Relaxed point defects in Li2SbIn3O8 (P4332)

Each is one defect in a periodic cell, named by the atoms that it adds and removes. Nearby atoms may have rearranged, and its site needn't be the most stable one. Unless it was free, the lattice is the bulk crystal's, which may come from another functional.

One interstitial O atom (In24Li16O65Sb8, charge -1, atomic moments summing to 0.9 μB), loosely relaxed in r2SCAN:
113
Lattice="8.9392 8.9392 0 8.9392 0 -8.9392 0 8.9392 -8.9392" pbc="T T T"
Li 13.737 13.644 -17.662
O 15.219 14.854 -17.202
Li 11.187 11.172 -15.674
Li 15.54 15.716 -15.61
Sb 10.04 7.796 -14.562
In 7.781 10.047 -14.554
O 8.032 7.864 -14.513
O 9.998 9.811 -14.525
In 14.555 12.274 -14.521
O 12.397 12.38 -14.478
In 12.315 14.53 -14.546
O 14.486 14.482 -14.271
Li 13.401 8.926 -13.383
O 9.995 7.852 -12.553
O 7.879 9.977 -12.405
O 5.626 7.586 -12.259
In 7.812 7.832 -12.303
In 10.025 10.061 -12.34
O 10.117 12.205 -12.266
In 12.265 12.283 -12.345
O 14.486 12.507 -12.333
O 12.512 14.472 -12.323
Sb 14.52 14.514 -12.28
O 7.59 5.619 -12.245
O 12.233 10.097 -12.107
Li 11.209 6.697 -11.201
Li 15.626 11.142 -11.167
Li 6.675 11.209 -11.172
Li 11.128 15.636 -11.174
O 5.629 5.631 -10.279
O 7.742 7.745 -10.155
O 10.253 10.087 -10.165
O 12.215 12.076 -10.15
In 10.075 3.371 -10.079
In 7.852 5.606 -10.068
In 5.599 7.823 -10.056
Sb 3.352 10.06 -10.074
Sb 12.261 10.062 -10.098
In 10.007 12.308 -10.129
O 9.989 5.515 -9.99
O 3.388 8.049 -10.02
O 12.284 8.064 -9.999
O 5.36 10.002 -10.034
O 14.26 10.019 -10.048
O 9.883 14.438 -9.986
In 14.505 7.768 -9.93
In 7.674 14.522 -9.877
O 7.881 3.401 -9.835
O 7.847 12.3 -9.77
Li 13.43 13.414 -8.986
Li 8.941 8.93 -8.939
Li 17.857 8.923 -8.938
O 3.403 10.022 -8.064
O 12.261 10.104 -8.094
O 9.846 3.406 -7.866
O 7.884 5.378 -7.878
O 5.512 7.894 -7.913
O 9.931 12.206 -7.905
In 10.164 14.451 -7.868
O 7.746 1.378 -7.811
O 5.824 3.395 -7.793
Sb 7.842 3.374 -7.83
In 10.093 5.594 -7.844
O 3.33 5.667 -7.783
In 3.363 7.825 -7.833
In 12.227 7.902 -7.791
O 14.305 8.126 -7.818
In 5.595 10.029 -7.809
O 7.809 10.183 -7.752
In 14.456 10.182 -7.845
Sb 7.928 12.179 -7.754
O 12.208 5.74 -7.727
O 5.905 12.165 -7.727
O 1.161 7.739 -7.624
O 10.046 7.776 -7.561
O 8.125 14.112 -7.611
Li 6.717 6.697 -6.709
Li 11.174 11.152 -6.723
O 7.796 3.316 -5.829
O 5.649 1.244 -5.677
O 3.115 7.793 -5.663
O 5.637 10.111 -5.654
O 7.833 12.118 -5.741
In 5.588 3.369 -5.59
In 3.358 5.574 -5.636
O 1.197 5.801 -5.632
O 10.111 5.793 -5.611
O 12.033 7.795 -5.596
O 3.438 3.428 -5.542
O 8.029 7.806 -5.495
Sb 10.031 7.79 -5.545
O 9.991 9.789 -5.516
In 7.763 9.968 -5.52
O 5.555 5.582 -5.408
Li 13.382 8.955 -4.477
Li 8.943 13.389 -4.502
Li 8.906 4.497 -4.445
O 3.54 5.553 -3.488
O 10.001 7.838 -3.543
In 3.344 3.364 -3.385
O 5.54 3.606 -3.443
Sb 5.56 5.636 -3.406
O 7.897 9.948 -3.385
O 1.197 3.269 -3.283
O 5.631 7.637 -3.322
In 7.819 7.803 -3.25
In 10.034 10.066 -3.348
O 7.564 5.613 -3.229
O 3.31 1.156 -3.144
O 5.423 5.641 -1.49
O 1.341 1.144 -1.164
O 3.295 3.105 -1.19
O 7.704 7.75 -1.142

One interstitial Li atom (In24Li17O64Sb8, charge +1), loosely relaxed in r2SCAN:
113
Lattice="8.9392 8.9392 0 8.9392 0 -8.9392 0 8.9392 -8.9392" pbc="T T T"
Li 10.051 10.143 -16.844
Li 15.645 15.629 -15.643
Li 11.404 11.272 -15.393
O 10.043 9.864 -14.567
Sb 10.057 7.837 -14.544
O 8.06 7.897 -14.494
In 7.791 10.069 -14.493
In 14.565 12.317 -14.495
In 12.324 14.556 -14.505
O 12.437 12.427 -14.384
O 14.511 14.524 -14.274
Li 13.412 8.932 -13.396
Li 13.396 17.856 -13.416
O 10.031 7.902 -12.548
O 7.931 9.998 -12.372
In 7.846 7.855 -12.267
In 10.072 10.101 -12.311
In 12.321 12.328 -12.255
O 14.528 12.552 -12.309
O 12.551 14.514 -12.298
Sb 14.556 14.558 -12.269
O 7.624 5.652 -12.227
O 5.657 7.627 -12.24
O 10.168 12.233 -12.223
O 12.271 10.125 -12.067
Li 11.19 6.727 -11.184
Li 6.705 11.192 -11.169
Li 15.631 11.178 -11.178
Li 11.176 15.647 -11.193
O 5.647 5.664 -10.261
In 10.062 3.41 -10.111
O 7.76 7.77 -10.125
In 14.487 7.782 -10.083
Sb 3.35 10.063 -10.057
O 10.291 10.103 -10.115
Sb 12.292 10.057 -10.057
O 12.256 12.068 -10.072
In 10.061 12.305 -10.074
In 7.798 14.482 -10.101
O 9.995 5.526 -9.955
In 7.852 5.63 -10.039
In 5.62 7.852 -10.035
O 12.305 8.046 -10.021
O 3.395 8.065 -9.997
O 5.343 10.036 -9.986
O 14.302 9.985 -10.036
O 9.952 14.455 -10.005
O 7.887 3.403 -9.834
O 7.865 12.301 -9.837
Li 13.411 13.401 -8.962
Li 8.954 8.953 -8.931
Li 4.483 13.409 -8.946
O 12.353 10.009 -8.057
O 3.318 10.038 -8.026
O 9.852 3.312 -7.864
O 7.897 5.345 -7.856
O 5.513 7.932 -7.892
O 14.457 7.877 -7.932
O 9.827 12.351 -7.872
O 7.847 14.302 -7.898
In 10.046 14.548 -7.873
O 7.865 1.32 -7.806
O 5.833 3.274 -7.81
Sb 7.826 3.351 -7.837
In 10.099 5.564 -7.81
O 3.247 5.666 -7.764
In 3.391 7.787 -7.828
In 12.306 7.807 -7.825
In 14.55 10.008 -7.839
In 5.573 10.072 -7.783
O 7.769 10.29 -7.777
O 5.817 12.27 -7.757
Sb 7.827 12.291 -7.826
O 12.232 5.659 -7.717
O 10.104 7.764 -7.589
O 1.138 7.86 -7.631
Li 6.717 6.705 -6.689
Li 11.162 11.162 -6.721
O 7.778 3.295 -5.838
O 7.811 12.253 -5.815
O 5.667 1.184 -5.699
O 1.143 5.841 -5.67
O 3.116 7.785 -5.658
O 5.658 10.164 -5.65
In 5.552 3.329 -5.627
In 3.324 5.557 -5.621
O 10.125 5.814 -5.612
Sb 10.057 7.825 -5.588
O 12.068 7.805 -5.627
O 8.046 7.862 -5.577
In 7.81 10.057 -5.574
O 3.412 3.415 -5.54
O 10.011 9.825 -5.527
O 5.514 5.532 -5.396
Li 8.941 4.484 -4.476
Li 8.925 13.416 -4.495
O 9.987 7.847 -3.577
In 3.325 3.322 -3.401
O 5.529 3.55 -3.436
O 3.55 5.514 -3.419
Sb 5.557 5.557 -3.389
O 5.599 7.563 -3.352
In 7.786 7.797 -3.392
O 7.878 9.949 -3.425
O 1.182 3.247 -3.288
O 7.563 5.588 -3.345
In 10.007 10.044 -3.325
O 3.271 1.142 -3.11
O 5.59 5.597 -1.382
O 7.678 7.673 -1.262
O 3.292 3.121 -1.171
O 1.322 1.154 -1.071
Li 8.731 8.701 -0.137

One interstitial Sb atom (In24Li16O64Sb9, charge +5), loosely relaxed in r2SCAN:
113
Lattice="8.9392 8.9392 0 8.9392 0 -8.9392 0 8.9392 -8.9392" pbc="T T T"
Sb 12.373 12.433 -16.814
Li 15.626 15.632 -15.652
Li 10.497 11.42 -15.035
O 12.34 12.389 -14.801
O 8.023 7.806 -14.51
Sb 10.031 7.771 -14.535
In 7.776 9.977 -14.534
O 9.953 9.773 -14.45
In 14.582 12.293 -14.449
In 12.267 14.64 -14.416
O 14.414 14.453 -14.262
Li 8.959 4.548 -13.447
Li 13.36 8.922 -13.376
O 9.984 7.792 -12.531
O 7.89 9.923 -12.396
In 7.797 7.791 -12.3
In 10.03 9.984 -12.275
O 10.154 12.176 -12.335
O 14.41 12.495 -12.331
O 12.474 14.426 -12.302
O 7.553 5.58 -12.231
O 5.578 7.577 -12.235
In 12.268 12.265 -12.217
Sb 14.499 14.519 -12.245
O 12.238 10.108 -12.063
Li 6.771 10.993 -11.312
Li 11.181 6.731 -11.21
Li 15.581 11.086 -11.164
Li 11.107 15.635 -11.181
O 5.595 5.62 -10.255
In 9.995 12.3 -10.161
In 9.977 3.415 -10.126
In 7.801 5.628 -10.056
O 7.707 7.751 -10.133
In 14.516 7.833 -10.059
Sb 3.37 10.083 -10.083
O 10.238 10.107 -10.12
O 12.183 12.063 -10.072
In 7.852 14.639 -10.083
In 5.581 7.818 -10.041
O 12.292 8.047 -10.016
O 14.259 10.017 -9.995
O 5.353 10.068 -9.992
Sb 12.255 10.06 -10.041
Li 5.551 12.701 -10.002
O 9.956 14.427 -10.025
O 9.935 5.519 -9.933
O 3.368 8.129 -9.93
O 7.871 3.387 -9.776
O 7.704 12.358 -9.834
Li 8.966 8.95 -9.001
Li 8.915 0.014 -8.926
Li 13.318 13.392 -8.935
O 12.287 10.013 -8.045
O 3.433 10.365 -8.029
O 10.364 3.453 -7.871
In 12.283 7.821 -7.865
O 5.449 7.902 -7.897
O 14.393 7.86 -7.902
Sb 7.896 12.334 -7.854
O 9.84 12.344 -7.941
O 7.833 14.299 -7.893
In 10.092 14.537 -7.883
O 7.747 1.366 -7.812
Sb 7.609 3.336 -7.83
O 7.839 5.298 -7.847
O 3.275 5.668 -7.78
In 9.949 5.66 -7.812
In 3.333 7.787 -7.791
In 5.643 9.97 -7.773
In 14.45 10 -7.786
O 7.73 10.365 -7.803
O 5.439 12.287 -7.821
O 5.685 3.297 -7.733
O 12.213 5.468 -7.719
O 1.157 7.79 -7.613
O 10.115 7.779 -7.614
Li 11.201 11.186 -6.751
Li 6.674 6.698 -6.628
O 7.859 3.275 -5.87
O 7.75 12.298 -5.883
O 5.66 1.188 -5.652
In 3.372 5.573 -5.65
O 1.172 5.779 -5.674
O 12.062 7.816 -5.684
O 5.681 10.192 -5.668
O 10.115 5.857 -5.639
O 3.107 7.791 -5.648
O 8.05 7.914 -5.581
Sb 10.044 7.883 -5.594
O 10.021 9.879 -5.562
In 7.827 10.093 -5.567
In 5.565 3.302 -5.506
O 3.438 3.435 -5.533
O 5.569 5.503 -5.377
Li 13.424 8.948 -4.496
Li 8.894 4.567 -4.448
O 10.031 7.915 -3.594
In 3.304 3.454 -3.434
O 3.595 5.583 -3.431
Sb 5.606 5.651 -3.39
O 7.916 10.042 -3.438
In 10.049 10.11 -3.372
O 1.209 3.323 -3.272
O 5.526 3.605 -3.292
O 7.612 5.679 -3.341
O 5.632 7.642 -3.343
In 7.814 7.895 -3.346
O 3.34 1.301 -3.099
O 5.667 5.657 -1.396
O 1.398 1.268 -1.161
O 7.73 7.818 -1.206
O 3.407 3.26 -0.959

One interstitial Sb atom (In24Li16O64Sb9, charge +3), loosely relaxed in r2SCAN:
113
Lattice="8.9392 8.9392 0 8.9392 0 -8.9392 0 8.9392 -8.9392" pbc="T T T"
Li 12.709 12.388 -17.197
Sb 14.434 14.736 -16.95
Li 11.024 11.09 -15.581
Li 16.538 14.91 -14.703
O 12.375 12.43 -14.56
O 8.073 7.845 -14.45
Sb 10.072 7.837 -14.499
O 9.998 9.835 -14.48
In 7.783 10.03 -14.539
In 14.514 12.207 -14.484
In 12.23 14.574 -14.481
O 14.492 14.469 -14.358
O 10.017 7.889 -12.498
O 7.596 5.635 -12.356
O 7.879 10.012 -12.39
In 12.249 12.322 -12.365
O 14.468 12.533 -12.363
O 12.524 14.507 -12.353
O 5.628 7.589 -12.265
In 10.016 10.105 -12.304
O 10.124 12.255 -12.256
Sb 14.529 14.536 -12.296
In 7.819 7.889 -12.247
O 12.252 10.158 -12.11
Li 11.177 6.735 -11.197
Li 6.694 11.19 -11.175
Li 15.668 11.244 -11.175
Li 11.216 15.691 -11.177
O 5.655 5.611 -10.313
In 14.54 8.051 -10.265
In 10.034 3.321 -10.079
In 7.855 5.584 -10.104
O 7.741 7.722 -10.135
O 12.324 8.15 -10.073
Sb 3.359 10.011 -10.071
O 10.276 10.154 -10.122
Sb 12.275 10.16 -10.11
O 12.239 12.142 -10.145
In 10.069 12.355 -10.113
In 7.96 14.624 -10.141
O 9.997 5.488 -9.984
In 5.596 7.784 -10.038
O 3.392 8.024 -9.976
O 5.37 9.976 -10.017
O 14.292 10.131 -10.037
O 10.036 14.496 -9.981
O 7.87 3.384 -9.845
O 7.874 12.408 -9.842
Li 8.91 8.946 -8.991
Li 4.501 4.488 -8.94
O 14.302 7.859 -8.071
O 12.334 10.112 -8.093
O 3.436 10.098 -8.045
O 9.843 3.404 -7.861
O 7.842 5.354 -7.899
In 10.007 5.593 -7.862
O 5.509 7.865 -7.897
In 12.105 7.994 -7.917
Sb 7.876 12.258 -7.858
O 9.85 12.375 -7.884
O 7.855 14.31 -7.864
O 7.746 1.341 -7.811
O 5.807 3.341 -7.776
Sb 7.808 3.355 -7.834
O 12.295 5.718 -7.776
In 3.376 7.826 -7.786
In 5.641 9.97 -7.826
In 14.504 10.104 -7.833
O 7.802 10.287 -7.803
O 5.81 12.246 -7.777
In 10.138 14.55 -7.846
O 3.304 5.676 -7.709
O 1.175 7.785 -7.571
O 10.017 7.775 -7.646
Li 6.684 6.669 -6.722
Li 11.193 11.222 -6.683
O 7.786 12.307 -5.854
O 7.779 3.29 -5.831
O 5.643 1.18 -5.711
O 10.093 5.828 -5.688
O 12.035 7.804 -5.738
O 5.696 10.112 -5.688
In 5.571 3.336 -5.583
In 3.344 5.562 -5.576
O 1.103 5.814 -5.621
O 3.127 7.772 -5.602
Sb 10.025 7.839 -5.622
O 8.039 7.888 -5.586
O 10.027 9.839 -5.572
In 7.838 10.086 -5.578
O 3.433 3.434 -5.463
O 5.539 5.539 -5.359
Li 4.476 0.01 -4.482
Li 8.902 4.441 -4.529
Li 4.435 8.933 -4.515
Li 0.155 4.366 -4.392
O 10.025 7.843 -3.624
O 7.922 10.001 -3.451
O 5.571 3.607 -3.358
Sb 5.59 5.597 -3.381
O 5.637 7.603 -3.4
In 7.84 7.86 -3.402
In 10.079 10.051 -3.365
O 1.234 3.247 -3.264
In 3.372 3.349 -3.317
O 3.604 5.552 -3.345
O 7.583 5.648 -3.313
O 3.341 1.148 -3.128
O 1.354 1.111 -1.175
O 5.689 5.801 -1.231
O 7.73 7.807 -1.249
O 3.281 3.075 -1.121
Li 0.018 0.023 -0.005

One interstitial Sb atom (In24Li16O64Sb9, charge +4, atomic moments summing to 0.9 μB), loosely relaxed in r2SCAN:
113
Lattice="8.9392 8.9392 0 8.9392 0 -8.9392 0 8.9392 -8.9392" pbc="T T T"
Sb 12.305 12.384 -16.748
Li 15.642 15.637 -15.672
Li 10.253 11.672 -14.734
O 12.3 12.41 -14.642
O 8.036 7.797 -14.503
Sb 10.043 7.784 -14.544
In 7.772 9.956 -14.514
O 9.965 9.791 -14.445
In 14.579 12.28 -14.436
In 12.252 14.662 -14.386
O 14.407 14.446 -14.265
Li 13.367 8.933 -13.401
O 10.004 7.781 -12.536
O 7.899 9.898 -12.375
O 10.139 12.161 -12.362
In 7.822 7.761 -12.289
In 10.039 9.959 -12.265
O 14.424 12.487 -12.319
O 12.479 14.435 -12.28
Sb 14.503 14.506 -12.252
O 7.56 5.56 -12.233
O 5.604 7.563 -12.247
In 12.267 12.264 -12.24
O 12.237 10.104 -12.053
Li 6.783 11 -11.295
Li 11.195 6.714 -11.211
Li 11.129 15.645 -11.159
Li 15.597 11.123 -11.145
O 5.597 5.606 -10.263
In 10.002 3.417 -10.173
In 9.98 12.297 -10.161
O 7.722 7.719 -10.129
In 5.592 7.797 -10.052
In 14.507 7.84 -10.054
Sb 3.373 10.031 -10.139
O 10.24 10.108 -10.112
O 12.175 12.07 -10.082
In 7.842 14.641 -10.086
O 9.947 5.518 -9.952
In 7.79 5.583 -10.049
O 3.375 8.075 -9.991
O 12.293 8.054 -9.992
O 5.364 10.038 -10.028
O 14.266 10.028 -10.005
Sb 12.26 10.069 -10.033
Li 5.478 12.714 -9.982
O 9.947 14.424 -10.036
O 7.699 12.364 -9.858
O 7.902 3.365 -9.792
Li 8.952 8.974 -8.984
Li 8.927 0.014 -8.92
Li 13.373 13.399 -8.933
O 3.441 10.197 -8.088
O 12.319 10.035 -8.039
O 5.461 7.875 -7.912
O 14.409 7.889 -7.898
Sb 7.834 12.335 -7.86
O 9.795 12.345 -7.949
O 7.818 14.312 -7.903
In 10.083 14.521 -7.884
O 7.796 1.33 -7.788
Sb 7.802 3.311 -7.812
O 10.074 3.46 -7.833
O 7.843 5.308 -7.847
O 3.27 5.68 -7.795
In 9.934 5.725 -7.832
In 3.326 7.812 -7.819
In 12.298 7.841 -7.827
In 5.66 9.944 -7.793
In 14.503 10.045 -7.805
O 7.749 10.347 -7.814
O 5.558 12.238 -7.792
O 5.837 3.303 -7.734
O 12.138 5.52 -7.654
O 1.146 7.782 -7.621
O 10.112 7.827 -7.601
Li 11.195 11.194 -6.759
Li 6.672 6.69 -6.671
O 7.753 12.296 -5.876
O 7.941 3.257 -5.822
O 5.669 1.21 -5.656
In 3.377 5.58 -5.667
O 1.179 5.787 -5.681
O 3.114 7.795 -5.662
O 12.054 7.838 -5.652
O 5.668 10.175 -5.676
In 5.62 3.338 -5.553
O 3.479 3.443 -5.571
O 10.091 5.873 -5.626
O 8.04 7.925 -5.58
Sb 10.036 7.894 -5.585
O 10.018 9.888 -5.56
In 7.825 10.103 -5.582
O 5.578 5.531 -5.384
Li 4.482 0.035 -4.495
Li 0.014 4.538 -4.529
Li 8.855 4.62 -4.42
O 10.007 7.917 -3.588
In 3.329 3.414 -3.473
O 3.588 5.568 -3.443
Sb 5.592 5.657 -3.396
O 7.901 10.051 -3.448
In 10.036 10.113 -3.38
O 1.226 3.318 -3.319
O 5.542 3.613 -3.323
O 7.596 5.695 -3.337
O 5.614 7.648 -3.338
In 7.794 7.911 -3.348
O 3.339 1.249 -3.157
O 5.65 5.657 -1.398
O 1.394 1.244 -1.19
O 7.718 7.819 -1.209
O 3.372 3.178 -1.051

One interstitial In atom (In25Li16O64Sb8, charge +3), loosely relaxed in r2SCAN:
113
Lattice="8.9392 8.9392 0 8.9392 0 -8.9392 0 8.9392 -8.9392" pbc="T T T"
Li 13.981 13.996 -17.65
In 12.032 12.246 -16.701
Li 15.669 15.702 -15.62
Li 11.909 10.147 -14.75
O 12.364 12.323 -14.587
Sb 10.019 7.808 -14.513
O 8.024 7.889 -14.505
In 7.83 10.09 -14.532
In 14.575 12.292 -14.47
In 12.246 14.597 -14.475
O 10.036 9.809 -14.438
O 14.411 14.484 -14.313
O 9.965 7.841 -12.513
O 7.861 9.992 -12.386
O 7.537 5.626 -12.273
O 5.57 7.601 -12.274
In 7.771 7.853 -12.3
In 9.986 10.055 -12.253
In 12.242 12.303 -12.281
O 14.422 12.525 -12.347
O 12.463 14.466 -12.344
Sb 14.48 14.541 -12.3
O 10.127 12.212 -12.227
O 12.238 10.116 -12.114
Li 11.161 6.734 -11.221
Li 6.676 11.21 -11.208
Li 15.601 11.172 -11.169
Li 11.127 15.647 -11.183
O 5.561 5.643 -10.305
In 9.918 3.405 -10.216
O 7.687 7.765 -10.151
In 7.761 5.626 -10.089
In 5.552 7.822 -10.073
In 14.573 7.876 -10.1
Sb 3.297 10.028 -10.112
O 10.281 10.095 -10.104
Sb 12.289 10.063 -10.076
O 12.227 12.06 -10.103
In 10.04 12.307 -10.071
In 7.879 14.579 -10.113
O 9.916 5.543 -10.026
O 3.325 8.061 -9.991
O 12.335 8.051 -10.039
O 5.285 10.016 -10.016
O 14.296 10.027 -10.046
O 9.988 14.449 -9.974
O 7.81 3.404 -9.85
O 7.825 12.347 -9.852
Li 8.936 8.979 -9.001
Li 8.94 0.018 -8.949
Li 13.387 13.379 -8.938
O 12.351 10.024 -8.075
O 9.877 3.503 -7.969
O 3.379 10.119 -8.007
O 7.802 5.364 -7.901
In 9.937 5.721 -7.906
In 12.296 7.839 -7.868
O 14.418 7.842 -7.944
O 5.447 7.886 -7.928
Sb 7.785 12.318 -7.864
O 9.776 12.355 -7.875
O 7.772 14.31 -7.901
O 7.798 1.367 -7.812
O 5.799 3.306 -7.794
Sb 7.787 3.361 -7.847
In 3.327 7.751 -7.84
In 5.629 9.985 -7.844
In 14.533 10.029 -7.823
O 7.734 10.318 -7.817
O 5.665 12.276 -7.763
In 10.038 14.521 -7.828
O 12.196 5.484 -7.739
O 3.245 5.644 -7.732
O 10.115 7.825 -7.655
O 1.14 7.771 -7.588
Li 6.665 6.676 -6.704
Li 11.177 11.201 -6.735
O 7.8 3.331 -5.857
O 7.759 12.255 -5.86
O 5.684 1.196 -5.694
O 10.098 5.854 -5.705
O 12.059 7.807 -5.706
O 3.109 7.886 -5.652
O 5.585 10.148 -5.698
In 5.558 3.337 -5.611
In 3.354 5.586 -5.601
O 1.167 5.819 -5.622
O 8.046 7.891 -5.608
Sb 10.046 7.868 -5.635
O 10.006 9.858 -5.595
In 7.787 10.062 -5.607
O 3.427 3.443 -5.515
O 5.536 5.557 -5.384
Li 4.487 0.035 -4.513
Li 8.913 4.469 -4.51
Li 8.938 13.453 -4.516
Li 4.566 8.829 -4.352
O 10.03 7.886 -3.635
O 7.89 10.004 -3.48
In 3.347 3.399 -3.382
O 5.537 3.594 -3.404
O 3.596 5.568 -3.394
Sb 5.61 5.599 -3.386
O 7.613 5.635 -3.352
O 5.666 7.603 -3.352
In 7.845 7.847 -3.378
In 10.034 10.096 -3.421
O 1.21 3.301 -3.348
O 3.307 1.227 -3.139
O 5.681 5.696 -1.387
O 1.312 1.183 -1.21
O 7.771 7.779 -1.238
O 3.213 3.119 -1.01

One interstitial In atom (In25Li16O64Sb8, charge +1), loosely relaxed in r2SCAN:
113
Lattice="8.9392 8.9392 0 8.9392 0 -8.9392 0 8.9392 -8.9392" pbc="T T T"
Li 13.984 14 -17.61
In 12.027 12.245 -16.706
Li 15.678 15.71 -15.621
Li 11.897 10.199 -14.781
Sb 10.026 7.81 -14.515
O 8.028 7.895 -14.506
In 7.831 10.098 -14.535
O 12.365 12.321 -14.496
In 14.564 12.293 -14.474
In 12.241 14.583 -14.479
O 10.039 9.812 -14.437
O 14.423 14.495 -14.314
O 9.972 7.848 -12.511
O 7.865 10.002 -12.387
O 7.552 5.644 -12.281
O 5.586 7.612 -12.275
In 7.776 7.863 -12.301
In 12.25 12.306 -12.275
O 14.45 12.536 -12.332
O 12.475 14.487 -12.331
Sb 14.491 14.549 -12.302
In 9.992 10.064 -12.25
O 10.118 12.215 -12.216
O 12.236 10.105 -12.1
Li 11.156 6.724 -11.209
Li 6.681 11.211 -11.208
Li 15.594 11.19 -11.178
Li 11.142 15.646 -11.196
O 5.579 5.648 -10.303
In 9.92 3.392 -10.218
O 7.707 7.772 -10.155
In 7.78 5.628 -10.099
In 5.571 7.824 -10.067
In 14.574 7.874 -10.087
Sb 3.292 9.995 -10.139
O 10.28 10.095 -10.095
Sb 12.289 10.059 -10.07
O 12.232 12.061 -10.094
In 10.047 12.31 -10.07
In 7.887 14.578 -10.11
O 9.928 5.542 -10.043
O 3.342 8.017 -10.028
O 12.341 8.053 -10.036
O 5.298 10.005 -10.043
O 14.297 10.029 -10.041
O 10.003 14.456 -9.982
O 7.793 3.411 -9.874
O 7.849 12.354 -9.857
Li 8.929 8.984 -8.974
Li 8.935 0.018 -8.949
Li 13.395 13.388 -8.944
O 12.347 10.023 -8.065
O 9.827 3.5 -7.978
O 3.373 10.03 -8.043
Sb 7.775 3.374 -7.856
O 7.794 5.39 -7.911
In 9.954 5.716 -7.915
In 3.346 7.753 -7.851
In 12.3 7.833 -7.852
O 5.478 7.882 -7.925
O 14.44 7.853 -7.935
In 5.614 10.002 -7.861
Sb 7.799 12.317 -7.854
O 9.797 12.358 -7.87
O 7.803 14.327 -7.901
O 7.779 1.363 -7.809
O 5.782 3.311 -7.791
In 14.531 10.028 -7.816
O 7.742 10.302 -7.816
O 5.725 12.29 -7.769
In 10.047 14.53 -7.834
O 3.255 5.641 -7.73
O 12.206 5.587 -7.741
O 1.142 7.771 -7.588
O 10.091 7.834 -7.647
Li 6.668 6.688 -6.718
Li 11.171 11.189 -6.725
O 7.779 3.334 -5.849
O 7.77 12.251 -5.837
O 5.677 1.195 -5.683
O 10.081 5.851 -5.698
O 12.045 7.815 -5.678
O 5.575 10.142 -5.704
In 5.556 3.337 -5.602
In 3.352 5.584 -5.597
O 1.166 5.817 -5.62
O 3.113 7.873 -5.644
O 8.029 7.886 -5.597
Sb 10.034 7.862 -5.632
O 9.986 9.856 -5.595
In 7.766 10.057 -5.608
O 3.423 3.44 -5.515
O 5.532 5.56 -5.379
Li 8.91 4.473 -4.51
Li 13.41 8.964 -4.501
Li 8.925 13.441 -4.519
Li 4.544 8.825 -4.354
O 10.009 7.878 -3.629
O 7.865 9.998 -3.478
O 1.183 3.296 -3.368
In 3.336 3.378 -3.377
O 5.542 3.59 -3.404
O 3.591 5.564 -3.395
Sb 5.601 5.592 -3.376
In 7.833 7.849 -3.375
In 10.012 10.095 -3.426
O 7.607 5.636 -3.348
O 5.653 7.6 -3.342
O 3.289 1.181 -3.181
O 5.682 5.692 -1.374
O 1.292 1.154 -1.229
O 7.772 7.778 -1.233
O 3.207 3.087 -1.105

One interstitial In atom (In25Li16O64Sb8, charge +2, atomic moments summing to 0.7 μB), loosely relaxed in r2SCAN:
113
Lattice="8.9392 8.9392 0 8.9392 0 -8.9392 0 8.9392 -8.9392" pbc="T T T"
Li 13.98 13.988 -17.64
In 12.025 12.243 -16.697
Li 15.672 15.702 -15.618
Li 11.909 10.157 -14.76
Sb 10.022 7.809 -14.516
O 8.025 7.891 -14.504
In 7.829 10.094 -14.535
O 12.365 12.323 -14.54
In 14.569 12.292 -14.473
In 12.244 14.59 -14.48
O 10.036 9.811 -14.439
O 14.419 14.491 -14.312
Li 17.873 13.453 -13.455
O 9.969 7.846 -12.513
O 7.865 9.997 -12.388
O 7.547 5.635 -12.277
O 5.579 7.61 -12.276
In 7.773 7.857 -12.298
In 9.991 10.063 -12.253
In 12.245 12.306 -12.28
O 14.436 12.533 -12.34
O 12.471 14.478 -12.339
Sb 14.488 14.549 -12.298
O 10.122 12.216 -12.22
O 12.238 10.111 -12.109
Li 11.16 6.733 -11.218
Li 6.679 11.211 -11.207
Li 15.597 11.176 -11.172
Li 11.131 15.646 -11.19
O 5.569 5.647 -10.303
In 9.92 3.399 -10.215
O 7.698 7.77 -10.151
In 7.767 5.628 -10.093
In 5.562 7.824 -10.072
In 14.574 7.873 -10.093
Sb 3.295 10.018 -10.123
O 10.28 10.094 -10.101
Sb 12.288 10.061 -10.075
O 12.23 12.061 -10.099
In 10.043 12.307 -10.068
In 7.884 14.576 -10.11
O 9.919 5.544 -10.034
O 3.333 8.043 -10.013
O 12.339 8.052 -10.04
O 5.293 10.011 -10.029
O 14.296 10.027 -10.045
O 9.997 14.453 -9.978
O 7.801 3.408 -9.861
O 7.837 12.349 -9.856
Li 8.935 8.98 -8.992
Li 8.937 0.018 -8.948
Li 13.388 13.384 -8.941
O 12.349 10.019 -8.072
O 9.85 3.501 -7.971
O 3.375 10.075 -8.023
Sb 7.782 3.366 -7.851
O 7.797 5.376 -7.905
In 9.944 5.718 -7.909
In 3.333 7.755 -7.851
In 12.297 7.829 -7.863
O 14.428 7.848 -7.94
O 5.46 7.885 -7.927
Sb 7.79 12.316 -7.859
O 9.785 12.354 -7.872
O 7.787 14.318 -7.9
O 7.787 1.364 -7.811
O 5.791 3.308 -7.793
In 5.62 9.994 -7.85
In 14.531 10.028 -7.82
O 7.737 10.308 -7.815
O 5.694 12.281 -7.766
In 10.04 14.522 -7.83
O 12.199 5.533 -7.742
O 3.249 5.644 -7.732
O 10.102 7.829 -7.651
O 1.139 7.769 -7.59
Li 6.666 6.679 -6.706
Li 11.174 11.196 -6.73
O 7.788 3.332 -5.852
O 7.764 12.252 -5.849
O 5.679 1.195 -5.689
O 10.09 5.854 -5.7
O 12.053 7.811 -5.693
O 3.11 7.883 -5.651
O 5.581 10.144 -5.697
In 5.556 3.336 -5.608
In 3.355 5.587 -5.6
O 1.168 5.818 -5.62
O 8.036 7.888 -5.602
Sb 10.039 7.867 -5.633
O 9.996 9.859 -5.594
In 7.778 10.06 -5.607
O 3.425 3.444 -5.514
O 5.536 5.56 -5.383
Li 4.484 0.03 -4.512
Li 8.911 4.47 -4.509
Li 4.567 8.831 -4.353
O 10.022 7.882 -3.631
O 7.877 10.001 -3.477
O 1.196 3.3 -3.357
In 3.34 3.393 -3.377
O 5.539 3.592 -3.405
O 3.594 5.57 -3.395
Sb 5.606 5.595 -3.382
In 7.842 7.848 -3.377
In 10.024 10.096 -3.423
O 7.611 5.636 -3.349
O 5.662 7.601 -3.347
O 3.298 1.209 -3.158
O 5.682 5.693 -1.382
O 1.301 1.169 -1.22
O 7.772 7.776 -1.236
O 3.21 3.108 -1.053
